Relaxed structures from a DFT study of these cases:
- solid Zr(C4H14NSi2)(OiPr)(C5H5)2 (C4H14NSi2 has SMILES C[SiH](C)[N-][SiH](C)C); molecular crystal, 4 formula units per primitive cell, an ordered model of a disordered crystal
- gaseous Zr(C4H14NSi2)(OiPr)(C5H5)2 (C4H14NSi2 has SMILES C[SiH](C)[N-][SiH](C)C); 4 formula units per primitive cell, an ordered model of a disordered crystal

They can include metastable forms, forms that only their symmetry keeps from distorting, and reference structures, such as a clean host or a free molecule. Many lattices were held, and may come from another functional.

The crystal (ZrSi2C17H31NO), relaxed in rev-vdW-DF2 with the lattice free:
{"group": "P2_1/c", "cell": {"a": 9.128, "b": 15.578, "c": 16.074, "beta": 117.89}, "sites": [["C", "4e", 0.055, 0.5725, 0.9074], ["C", "4e", 0.0565, 0.1887, 0.2283], ["C", "4e", 0.0669, 0.1963, 0.9363], ["C", "4e", 0.0691, 0.5769, 0.3739], ["C", "4e", 0.0739, 0.0629, 0.6957], ["C", "4e", 0.076, 0.214, 0.4527], ["C", "4e", 0.0862, 0.1129, 0.1894], ["C", "4e", 0.1182, 0.698, 0.3095], ["C", "4e", 0.1752, 0.155, 0.0218], ["C", "4e", 0.1937, 0.1995, 0.5482], ["C", "4e", 0.1956, 0.6295, 0.3726], ["C", "4e", 0.2083, 0.5177, 0.9312], ["C", "4e", 0.2547, 0.2199, 0.0912], ["C", "4e", 0.3734, 0.605, 0.7563], ["C", "4e", 0.3799, 0.6363, 0.1688], ["C", "4e", 0.4749, 0.531, 0.6122], ["C", "4e", 0.4917, 0.1978, 0.4701], ["H", "4e", 0.0013, 0.0512, 0.5477], ["H", "4e", 0.0036, 0.1655, 0.401], ["H", "4e", 0.0129, 0.6645, 0.6299], ["H", "4e", 0.0203, 0.082, 0.7418], ["H", "4e", 0.0872, 0.5187, 0.4152], ["H", "4e", 0.1158, 0.5042, 0.2123], ["H", "4e", 0.1506, 0.2317, 0.2785], ["H", "4e", 0.1566, 0.5438, 0.5833], ["H", "4e", 0.1728, 0.0501, 0.4146], ["H", "4e", 0.1819, 0.7491, 0.7958], ["H", "4e", 0.1826, 0.1039, 0.7123], ["H", "4e", 0.1945, 0.0861, 0.033], ["H", "4e", 0.207, 0.087, 0.2049], ["H", "4e", 0.2301, 0.1372, 0.5825], ["H", "4e", 0.268, 0.6034, 0.116], ["H", "4e", 0.2683, 0.6281, 0.766], ["H", "4e", 0.2688, 0.5386, 0.8892], ["H", "4e", 0.2992, 0.5226, 0.0062], ["H", "4e", 0.3285, 0.6201, 0.4146], ["H", "4e", 0.3458, 0.2097, 0.1643], ["H", "4e", 0.3552, 0.6567, 0.2268], ["H", "4e", 0.3961, 0.1474, 0.44], ["H", "4e", 0.4064, 0.6729, 0.9643], ["H", "4e", 0.4111, 0.5422, 0.7919], ["H", "4e", 0.412, 0.0691, 0.8691], ["H", "4e", 0.4193, 0.2258, 0.8039], ["H", "4e", 0.4264, 0.5103, 0.5384], ["H", "4e", 0.4352, 0.2472, 0.9878], ["H", "4e", 0.4773, 0.6499, 0.7933], ["H", "4e", 0.4816, 0.5889, 0.197], ["H", "4e", 0.4884, 0.5269, 0.3432], ["N", "4e", 0.2753, 0.6937, 0.5709], ["O", "4e", 0.1004, 0.6601, 0.9279], ["Si", "4e", 0.3144, 0.5955, 0.6273], ["Si", "4e", 0.434, 0.7313, 0.1157], ["Zr", "4e", 0.0496, 0.7216, 0.447]]}

A free molecule (17 C, 31 H, 1 N, 1 O, 2 Si and 1 Zr atoms), relaxed in rev-vdW-DF2:
53
pbc="F F F"
H -1.31 -3.56 1.948
H -2.888 -3.202 2.706
H -1.456 -2.214 3.112
H -3.214 -1.866 -0.833
H -3.941 -2.983 0.354
H -2.351 -3.357 -0.37
H -2.981 -1.008 1.517
H -0.64 -2.135 -1.738
H 0.501 -1.778 -3.063
H -1.246 -1.858 -3.393
H -2.74 0.391 -0.957
H -3.098 0.453 -2.704
H -2.483 1.901 -1.867
H 3.453 0.49 -2.339
H 2.434 1.06 -3.682
H 3.67 2.136 -2.984
H 0.381 3.397 -3.187
H 1.659 4.357 -2.401
H 0.133 4.032 -1.545
H 1.851 2.433 2.4
H 0.783 0.56 4.047
H -0.064 3.19 0.667
H -1.77 0.162 3.301
H -2.287 1.767 1.191
H 3.584 0.355 0.287
H 2.348 -1.592 -1.127
H 2.983 0.003 2.883
H 0.977 -3.129 0.598
H 1.346 -2.142 3.083
H -0.26 1.001 -3.586
H 2.395 2.435 -0.276
O -1.115 -1.189 0.671
N 0.473 0.834 -1.068
C -1.97 -2.75 2.299
C -2.994 -2.544 0.003
C -2.3 -1.805 1.144
C -0.494 -1.542 -2.652
C -2.405 0.803 -1.92
C 2.92 1.365 -2.741
C 0.88 3.596 -2.227
C 0.835 2.047 2.364
C 0.272 1.065 3.231
C -0.178 2.456 1.46
C -1.073 0.861 2.844
C -1.349 1.713 1.74
C 2.959 -0.437 0.695
C 2.319 -1.47 -0.048
C 2.636 -0.617 2.06
C 1.604 -2.281 0.861
C 1.777 -1.746 2.166
Si -0.631 0.302 -2.302
Si 1.648 2.027 -1.519
Zr 0.413 0.015 0.897
